Relaxed point defects in LuIn3O6 (R32)

Each is one defect in a periodic cell, named by the atoms that it adds and removes. Nearby atoms may have rearranged, and its site needn't be the most stable one. Unless it was free, the lattice is the bulk crystal's, which may come from another functional.

In in place of one O atom (In37Lu12O71, charge +1), loosely relaxed in r2SCAN:
120
Lattice="8.3126 4.7993 0 8.3126 -4.7993 0 2.7709 -1.5998 -19.4977" pbc="T T T"
O 13.037 -3.021 -19.496
O 9.928 -1.567 -19.452
O 7.487 -0.197 -19.495
O 13.003 -0.214 -19.459
O 10.276 1.795 -19.47
O 10.3 -4.993 -19.414
O 7.477 -2.96 -19.421
O 15.439 -1.623 -19.422
Lu 11.091 -3.168 -18.581
Lu 8.314 1.575 -18.59
Lu 13.812 1.598 -18.593
Lu 2.766 -1.592 -17.824
Lu 8.293 -1.593 -17.821
Lu 13.846 -1.607 -17.822
O 11.933 -4.588 -17.003
O 9.428 -3.242 -17.023
O 14.984 -3.247 -17.012
O 6.301 -1.764 -17.014
O 11.86 -1.767 -16.996
O 17.396 -1.749 -17.035
O 9.157 0.21 -17.007
O 14.71 0.2 -17.029
O 12.212 1.562 -17.007
In 5.536 -0.002 -16.114
In 11.076 0.004 -16.122
In 16.616 0 -16.106
In 13.848 1.602 -15.458
In 11.076 -3.2 -15.439
In 8.304 1.603 -15.449
O 9.955 -4.8 -14.602
O 7.475 -3.373 -14.585
O 13.027 -3.376 -14.598
O 4.716 -1.432 -14.584
O 10.249 -1.421 -14.609
O 15.804 -1.425 -14.601
O 7.186 0.007 -14.599
O 12.733 0.005 -14.594
O 10.248 1.423 -14.603
In 8.312 -1.588 -13.759
In 13.852 -1.608 -13.763
In 11.067 3.2 -13.762
In 8.327 -4.794 -13.031
In 5.525 0.021 -13.037
In 11.068 -0.022 -13.043
O 9.146 -3.007 -12.209
O 14.675 -3.021 -12.181
O 6.686 -1.57 -12.23
O 12.201 -1.619 -12.212
O 3.573 -0.175 -12.205
O 9.136 -0.17 -12.169
O 14.676 -0.213 -12.235
O 11.857 1.785 -12.237
O 9.426 3.204 -12.173
In 13.844 1.601 -11.624
In 11.081 -3.202 -11.336
In 8.308 1.606 -11.335
In 8.314 -1.596 -10.668
In 13.847 -1.607 -10.671
In 11.08 3.2 -10.671
O 7.24 -3.304 -9.96
O 4.774 -1.722 -9.939
O 12.923 0.18 -9.948
O 12.721 -3.17 -9.753
O 7.501 0.166 -9.753
O 10.32 -4.637 -9.736
O 10.226 -1.807 -9.737
O 15.766 -1.757 -9.73
O 9.967 1.639 -9.715
In 8.372 -4.792 -8.954
In 5.531 0.02 -8.959
In 11.044 -0.024 -8.95
In 13.875 1.564 -8.703
In 11.115 -3.184 -8.202
In 8.275 1.596 -8.235
O 6.426 -1.562 -7.432
O 11.908 -1.36 -7.35
O 9.149 -3.406 -7.328
O 3.928 -0.041 -7.322
O 9.49 0.082 -7.309
O 6.343 1.405 -7.333
O 12.063 1.526 -7.309
O 8.998 3.406 -7.329
O 14.806 0.235 -7.216
In 10.945 3.235 -6.616
In 8.414 -1.572 -6.529
In 13.864 -1.584 -6.502
In 5.497 -2.933 -5.99
In 11.084 -0.012 -5.762
In 5.543 0.086 -5.778
In 8.354 -4.788 -5.743
O 7.528 -3.049 -4.886
O 9.97 -1.606 -4.921
O 2.05 -0.211 -4.935
O 7.511 -0.191 -4.942
O 13.033 -0.131 -4.884
O 4.707 1.83 -4.93
O 10.351 1.836 -4.91
O 7.193 3.221 -4.909
In 11.1 -3.191 -4.031
In 8.31 1.596 -4.048
In 5.486 -3.165 -3.509
In 8.353 -1.587 -3.364
In 13.857 -1.623 -3.357
In 10.968 3.225 -3.295
O 9.453 -3.203 -2.505
O 11.923 -1.792 -2.475
O 3.604 0.138 -2.526
O 9.135 0.194 -2.503
O 6.666 1.593 -2.495
O 9.067 3.037 -2.49
O 14.525 0.118 -2.267
O 6.525 -1.827 -2.241
O 12.131 1.784 -2.23
Lu 8.277 -4.768 -1.541
Lu 5.547 -0.001 -1.54
Lu 11.078 -0.013 -1.538
Lu 11.079 -3.205 -0.869
Lu 8.296 1.608 -0.859
Lu 5.532 -3.191 -0.552
O 1.612 -0.003 -0.011

In in place of one O atom (In37Lu12O71, charge +3), loosely relaxed in r2SCAN:
120
Lattice="8.3126 4.7993 0 8.3126 -4.7993 0 2.7709 -1.5998 -19.4977" pbc="T T T"
O 10.297 -4.99 -19.466
O 7.481 -2.985 -19.474
O 15.457 -1.624 -19.472
Lu 11.093 -3.178 -18.606
Lu 8.317 1.573 -18.614
Lu 13.822 1.598 -18.627
Lu 2.766 -1.594 -17.865
Lu 8.298 -1.604 -17.864
Lu 13.856 -1.611 -17.866
O 11.937 -4.602 -17.003
O 9.436 -3.24 -17.027
O 14.984 -3.248 -17.017
O 6.312 -1.768 -17.02
O 11.875 -1.766 -17.006
O 17.406 -1.76 -17.04
O 9.153 0.193 -17.021
O 14.71 0.194 -17.037
O 12.214 1.564 -17.02
In 11.077 0.003 -16.154
In 5.542 -0.009 -16.121
In 16.623 -0.007 -16.136
In 11.091 -3.204 -15.473
In 8.303 1.596 -15.478
In 13.856 1.592 -15.506
O 9.964 -4.788 -14.596
O 7.473 -3.388 -14.574
O 13.029 -3.388 -14.58
O 10.25 -1.44 -14.611
O 15.82 -1.43 -14.591
O 7.186 0.004 -14.582
O 12.75 0.021 -14.557
O 10.244 1.413 -14.614
O 4.743 -1.472 -14.528
In 8.304 -1.607 -13.786
In 13.869 -1.614 -13.775
In 11.06 3.201 -13.786
In 8.355 -4.795 -13.059
In 11.04 -0.056 -13.094
In 5.555 0.024 -13.036
O 9.159 -3.017 -12.151
O 14.694 -3.008 -12.171
O 6.704 -1.618 -12.194
O 12.231 -1.584 -12.191
O 3.61 -0.186 -12.182
O 9.12 -0.175 -12.194
O 14.729 -0.181 -12.202
O 11.755 1.761 -12.238
O 9.447 3.235 -12.15
In 13.726 1.591 -11.857
In 8.342 1.618 -11.354
In 11.135 -3.195 -11.343
In 2.817 -1.602 -10.656
In 8.407 -1.561 -10.682
In 13.89 -1.586 -10.665
O 4.854 -1.759 -9.957
O 13.132 0.27 -9.924
O 10.325 -1.74 -9.751
O 7.511 0.154 -9.773
O 10.376 -4.626 -9.73
O 12.764 -3.151 -9.745
O 15.826 -1.786 -9.741
O 10.011 1.619 -9.748
In 6.311 -3.14 -9.176
In 5.528 0.005 -8.968
In 8.475 -4.891 -8.922
In 11.227 0.06 -8.945
In 11.133 -3.151 -8.204
In 8.345 1.54 -8.249
O 6.419 -1.628 -7.496
O 9.484 -0.013 -7.371
O 14.913 0.062 -7.397
O 6.397 1.34 -7.358
O 9.169 -3.417 -7.328
O 11.958 -1.368 -7.35
O 3.944 -0.013 -7.345
O 11.902 1.464 -7.325
O 9.083 3.355 -7.337
In 13.899 -1.665 -6.552
In 2.719 -1.565 -6.526
In 8.373 -1.591 -6.529
In 13.781 1.581 -6.413
In 8.347 -4.819 -5.767
In 11.03 -0.007 -5.787
In 5.544 0.06 -5.777
O 7.298 -3.075 -5.042
O 4.579 -1.72 -5.037
O 9.937 -1.633 -4.962
O 1.995 -0.188 -4.961
O 7.494 -0.214 -4.978
O 13.073 0.009 -5.006
O 4.708 1.832 -4.977
O 7.167 3.204 -4.966
O 10.268 1.8 -4.934
In 11.088 -3.198 -4.052
In 8.307 1.593 -4.058
In 5.546 -3.194 -3.66
In 8.342 -1.567 -3.374
In 13.866 -1.634 -3.38
In 11.025 3.205 -3.362
O 9.421 -3.196 -2.569
O 11.92 -1.771 -2.562
O 3.588 0.158 -2.565
O 9.133 0.191 -2.535
O 6.668 1.58 -2.546
O 9.103 3.024 -2.532
O 6.486 -1.819 -2.373
O 14.575 0.098 -2.37
O 12.19 1.729 -2.373
Lu 8.301 -4.793 -1.576
Lu 5.533 -0.01 -1.579
Lu 11.086 0.004 -1.583
Lu 11.078 -3.198 -0.904
Lu 8.302 1.597 -0.888
Lu 13.852 1.597 -0.669
O 10.266 -1.414 -0.036
O 1.623 0.007 -0.035
O 7.158 0.011 0
O 4.714 1.403 -0.035
O 10.249 1.395 -0.007
O 7.507 3.385 -0.003

In in place of one O atom (In37Lu12O71, charge +5), loosely relaxed in r2SCAN:
120
Lattice="8.3126 4.7993 0 8.3126 -4.7993 0 2.7709 -1.5998 -19.4977" pbc="T T T"
O 7.509 -2.978 -19.488
O 9.96 -1.585 -19.484
O 15.475 -1.619 -19.471
O 10.328 -4.976 -19.439
Lu 13.84 1.606 -18.714
Lu 11.114 -3.168 -18.563
Lu 8.338 1.582 -18.609
Lu 2.794 -1.596 -17.868
Lu 8.309 -1.596 -17.881
Lu 13.875 -1.588 -17.876
O 6.291 -1.72 -17.065
O 14.779 0.223 -17.082
O 12.226 1.514 -17.057
O 9.437 -3.208 -16.965
O 15.003 -3.208 -17.008
O 17.444 -1.759 -17.02
O 9.14 0.192 -17.004
O 11.946 -4.62 -16.942
O 11.92 -1.749 -16.938
In 8.343 -4.816 -16.113
In 5.577 0.036 -16.114
In 11.051 0.005 -16.14
In 5.564 -3.199 -15.678
In 8.32 1.61 -15.468
In 11.104 -3.198 -15.432
O 9.947 -4.768 -14.557
O 13.047 -3.414 -14.56
O 10.289 -1.417 -14.57
O 15.825 -1.413 -14.575
O 7.177 0.025 -14.571
O 10.273 1.403 -14.613
O 7.349 -3.352 -14.437
O 4.815 -1.619 -14.376
O 12.901 0.155 -14.374
In 8.325 -1.565 -13.797
In 11.05 3.195 -13.775
In 13.886 -1.641 -13.749
In 8.359 -4.81 -13.01
In 5.536 0.043 -12.977
In 11.062 -0.038 -13.019
In 13.821 1.595 -12.718
O 12.2 -1.656 -12.226
O 3.557 -0.16 -12.213
O 9.12 -0.122 -12.196
O 11.819 1.77 -12.208
O 9.449 3.21 -12.157
O 9.096 -3.003 -12.109
O 14.689 -2.998 -12.139
O 6.71 -1.583 -12.148
O 14.759 -0.155 -12.083
In 11.074 -3.214 -11.316
In 8.327 1.655 -11.32
In 2.803 -1.617 -10.691
In 13.837 -1.599 -10.667
In 8.35 -1.476 -10.746
O 4.792 -1.561 -10.002
O 12.782 0.055 -9.987
O 7.518 0.181 -9.753
O 10.279 -4.664 -9.714
O 12.701 -3.159 -9.724
O 10.135 -1.855 -9.694
O 15.778 -1.775 -9.704
O 9.974 1.631 -9.713
In 13.701 1.573 -9.065
In 11.001 -0.074 -8.924
In 5.55 0.046 -8.924
In 16.753 -0.168 -8.789
In 11.11 -3.23 -8.183
In 8.332 1.552 -8.209
O 6.488 -1.746 -7.679
O 14.802 0.117 -7.697
O 12.084 1.495 -7.46
O 9.127 -3.48 -7.315
O 11.899 -1.411 -7.329
O 3.974 -0.03 -7.309
O 9.49 0.015 -7.322
O 6.393 1.35 -7.334
O 9.104 3.316 -7.242
In 8.374 -1.609 -6.569
In 13.889 -1.624 -6.602
In 11.108 3.177 -6.531
In 5.629 -3.201 -6.346
In 11.072 -0.056 -5.757
In 5.532 0.113 -5.709
In 8.472 -4.841 -5.643
O 13.126 0.02 -5.057
O 7.358 -3.118 -5.032
O 4.656 -1.729 -5.048
O 9.935 -1.666 -4.986
O 2.115 -0.2 -4.959
O 7.505 -0.233 -5.02
O 10.344 1.779 -4.964
O 4.716 1.892 -4.982
O 7.179 3.22 -5.023
In 8.339 1.587 -4.098
In 11.121 -3.182 -4.029
In 5.56 -3.189 -3.63
In 8.372 -1.559 -3.376
In 13.901 -1.631 -3.382
In 11.051 3.21 -3.343
O 9.448 -3.195 -2.579
O 11.946 -1.752 -2.567
O 3.621 0.165 -2.559
O 9.169 0.209 -2.575
O 6.698 1.563 -2.593
O 9.101 3.048 -2.589
O 6.524 -1.819 -2.372
O 14.594 0.098 -2.37
O 12.206 1.739 -2.362
Lu 8.323 -4.78 -1.574
Lu 5.562 -0.007 -1.583
Lu 11.105 0.009 -1.58
Lu 11.106 -3.177 -0.9
Lu 8.309 1.6 -0.912
Lu 5.573 -3.203 -0.647
O 1.643 0.022 -0.052
O 10.275 -1.402 -0.017
O 4.747 1.415 -0.043
O 10.256 1.403 -0.03
O 7.527 3.39 -0.012

In in place of one O atom (In37Lu12O71, charge +2, atomic moments summing to 0.8 μB), loosely relaxed in r2SCAN:
120
Lattice="8.3126 4.7993 0 8.3126 -4.7993 0 2.7709 -1.5998 -19.4977" pbc="T T T"
O 9.93 -1.574 -19.457
O 13.008 -0.209 -19.468
O 10.279 1.788 -19.466
O 10.301 -4.993 -19.414
O 7.473 -2.964 -19.425
O 15.442 -1.626 -19.424
Lu 11.093 -3.17 -18.573
Lu 8.316 1.573 -18.585
Lu 13.812 1.598 -18.585
Lu 2.766 -1.593 -17.821
Lu 8.293 -1.594 -17.823
Lu 13.847 -1.608 -17.824
O 11.932 -4.59 -16.991
O 9.427 -3.241 -17.014
O 14.984 -3.245 -17.004
O 6.305 -1.764 -17.004
O 11.863 -1.766 -16.988
O 17.398 -1.75 -17.026
O 9.155 0.206 -16.998
O 14.709 0.198 -17.019
O 12.211 1.563 -16.996
In 5.537 -0.001 -16.111
In 11.075 0.003 -16.119
In 16.616 0 -16.103
In 13.848 1.602 -15.457
In 11.076 -3.199 -15.437
In 8.303 1.603 -15.448
O 9.954 -4.797 -14.588
O 7.472 -3.374 -14.571
O 13.025 -3.376 -14.585
O 4.719 -1.434 -14.569
O 10.251 -1.423 -14.596
O 15.806 -1.426 -14.587
O 7.186 0.011 -14.584
O 12.733 0.009 -14.579
O 10.245 1.421 -14.59
In 8.31 -1.588 -13.76
In 13.852 -1.607 -13.763
In 11.067 3.2 -13.763
In 8.326 -4.793 -13.032
In 5.524 0.022 -13.038
In 11.067 -0.021 -13.044
O 9.144 -3.008 -12.198
O 14.673 -3.022 -12.167
O 6.684 -1.567 -12.217
O 12.199 -1.615 -12.199
O 3.573 -0.173 -12.194
O 9.137 -0.17 -12.158
O 14.677 -0.212 -12.223
O 11.853 1.785 -12.226
O 9.423 3.208 -12.161
In 13.843 1.602 -11.633
In 11.08 -3.2 -11.338
In 8.309 1.607 -11.34
In 2.766 -1.596 -10.674
In 8.313 -1.596 -10.671
In 13.847 -1.604 -10.673
O 7.242 -3.301 -9.953
O 4.772 -1.714 -9.937
O 12.921 0.181 -9.944
O 10.32 -4.637 -9.726
O 12.72 -3.165 -9.745
O 10.224 -1.807 -9.73
O 15.765 -1.753 -9.723
O 7.503 0.168 -9.749
O 9.969 1.643 -9.711
In 8.369 -4.789 -8.952
In 5.532 0.026 -8.968
In 11.043 -0.024 -8.953
In 13.87 1.572 -8.71
In 11.113 -3.183 -8.202
In 8.279 1.6 -8.24
O 6.421 -1.552 -7.437
O 11.909 -1.359 -7.351
O 9.147 -3.405 -7.328
O 3.929 -0.041 -7.323
O 9.487 0.081 -7.317
O 6.343 1.414 -7.344
O 12.058 1.527 -7.322
O 9.004 3.408 -7.332
O 14.806 0.235 -7.234
In 10.949 3.234 -6.609
In 8.409 -1.571 -6.532
In 13.865 -1.579 -6.504
In 5.492 -2.934 -6.005
In 11.079 -0.012 -5.763
In 5.551 0.091 -5.792
In 8.355 -4.788 -5.742
O 7.506 -0.194 -4.958
O 7.491 -3.051 -4.897
O 9.964 -1.612 -4.938
O 2.05 -0.212 -4.949
O 13.045 -0.1 -4.898
O 4.706 1.832 -4.95
O 10.353 1.837 -4.925
O 7.188 3.22 -4.925
In 11.098 -3.192 -4.034
In 8.31 1.595 -4.05
In 13.826 1.599 -3.499
In 8.357 -1.584 -3.359
In 13.86 -1.637 -3.353
In 10.964 3.225 -3.288
O 9.45 -3.209 -2.523
O 11.919 -1.789 -2.498
O 3.608 0.141 -2.546
O 9.143 0.197 -2.521
O 6.669 1.579 -2.513
O 9.06 3.035 -2.504
O 6.523 -1.832 -2.261
O 14.532 0.092 -2.263
O 12.143 1.777 -2.261
Lu 8.284 -4.772 -1.53
Lu 5.545 -0.008 -1.538
Lu 11.081 -0.012 -1.537
Lu 11.081 -3.204 -0.871
Lu 8.296 1.602 -0.857
Lu 5.533 -3.193 -0.547
O 10.264 -1.421 -0.005
O 1.618 -0.001 -0.011
O 4.719 1.404 -0.004

In in place of one O atom (In37Lu12O71, charge +4, atomic moments summing to 0.7 μB), loosely relaxed in r2SCAN:
120
Lattice="8.3126 4.7993 0 8.3126 -4.7993 0 2.7709 -1.5998 -19.4977" pbc="T T T"
O 9.939 -1.602 -19.485
O 15.465 -1.625 -19.487
O 10.305 -4.98 -19.447
Lu 13.831 1.603 -18.734
Lu 11.102 -3.178 -18.572
Lu 8.322 1.579 -18.615
Lu 2.784 -1.6 -17.881
Lu 8.301 -1.605 -17.89
Lu 13.868 -1.597 -17.887
O 6.281 -1.725 -17.081
O 14.781 0.216 -17.094
O 12.217 1.506 -17.073
O 9.431 -3.212 -16.961
O 14.996 -3.216 -17.006
O 17.438 -1.771 -17.022
O 9.139 0.183 -17.01
O 11.941 -4.626 -16.946
O 11.911 -1.757 -16.949
In 5.571 0.024 -16.105
In 11.052 -0.001 -16.135
In 16.656 -0.026 -16.113
In 5.563 -3.208 -15.703
In 8.32 1.601 -15.468
In 11.105 -3.203 -15.433
O 9.954 -4.778 -14.56
O 13.049 -3.416 -14.555
O 10.297 -1.42 -14.568
O 15.833 -1.415 -14.577
O 7.185 0.01 -14.569
O 10.276 1.402 -14.608
O 7.339 -3.349 -14.431
O 4.817 -1.618 -14.402
O 12.895 0.14 -14.408
In 8.338 -1.572 -13.764
In 11.061 3.192 -13.753
In 13.894 -1.642 -13.739
In 8.381 -4.819 -12.997
In 5.56 0.043 -12.966
In 11.061 -0.038 -13.011
In 13.846 1.592 -12.774
O 12.229 -1.625 -12.204
O 3.589 -0.175 -12.205
O 9.122 -0.146 -12.186
O 11.857 1.754 -12.204
O 9.136 -3.003 -12.13
O 14.705 -2.991 -12.147
O 6.708 -1.593 -12.128
O 14.766 -0.157 -12.108
O 9.472 3.197 -12.15
In 11.113 -3.213 -11.31
In 8.339 1.637 -11.306
In 2.84 -1.638 -10.657
In 8.394 -1.512 -10.687
In 13.857 -1.584 -10.644
O 4.756 -1.616 -9.861
O 12.995 0.112 -9.803
O 7.51 0.174 -9.758
O 10.319 -4.647 -9.735
O 12.734 -3.159 -9.728
O 10.256 -1.777 -9.727
O 15.804 -1.779 -9.718
O 9.987 1.613 -9.732
In 5.977 -3.173 -9.402
In 16.756 -0.115 -8.857
In 5.54 0.038 -8.901
In 11.131 0.017 -8.882
In 11.116 -3.186 -8.193
In 8.337 1.55 -8.215
O 6.48 -1.709 -7.646
O 14.924 0.046 -7.477
O 9.146 -3.438 -7.345
O 11.908 -1.408 -7.302
O 3.947 0.003 -7.287
O 9.467 -0.004 -7.341
O 6.395 1.344 -7.322
O 11.905 1.454 -7.319
O 9.09 3.339 -7.297
In 8.355 -1.604 -6.555
In 13.879 -1.641 -6.565
In 2.738 -1.577 -6.516
In 13.826 1.59 -6.489
In 11.038 -0.013 -5.762
In 16.668 -0.028 -5.747
In 5.522 0.096 -5.715
O 7.299 -3.079 -5.074
O 4.606 -1.727 -5.067
O 9.918 -1.639 -4.968
O 2.003 -0.188 -4.951
O 7.483 -0.218 -4.989
O 13.098 0.015 -5.042
O 4.699 1.864 -4.955
O 7.164 3.203 -4.971
O 10.278 1.796 -4.919
In 11.08 -3.189 -4.053
In 8.308 1.595 -4.067
In 5.545 -3.193 -3.7
In 8.339 -1.564 -3.388
In 13.87 -1.623 -3.382
In 11.025 3.207 -3.361
O 9.425 -3.185 -2.566
O 11.919 -1.759 -2.563
O 3.594 0.16 -2.567
O 6.67 1.582 -2.554
O 9.127 0.193 -2.541
O 9.105 3.027 -2.528
O 6.484 -1.823 -2.396
O 14.586 0.111 -2.39
O 12.195 1.726 -2.389
Lu 8.308 -4.786 -1.593
Lu 5.54 -0.013 -1.6
Lu 11.081 0.013 -1.601
Lu 11.091 -3.176 -0.915
Lu 8.29 1.596 -0.899
Lu 13.872 1.588 -0.699
O 1.628 0.023 -0.056
O 4.728 -1.389 -0.004
O 10.266 -1.406 -0.017
O 4.73 1.408 -0.045
O 10.246 1.393 -0.027
O 7.509 3.394 -0.01
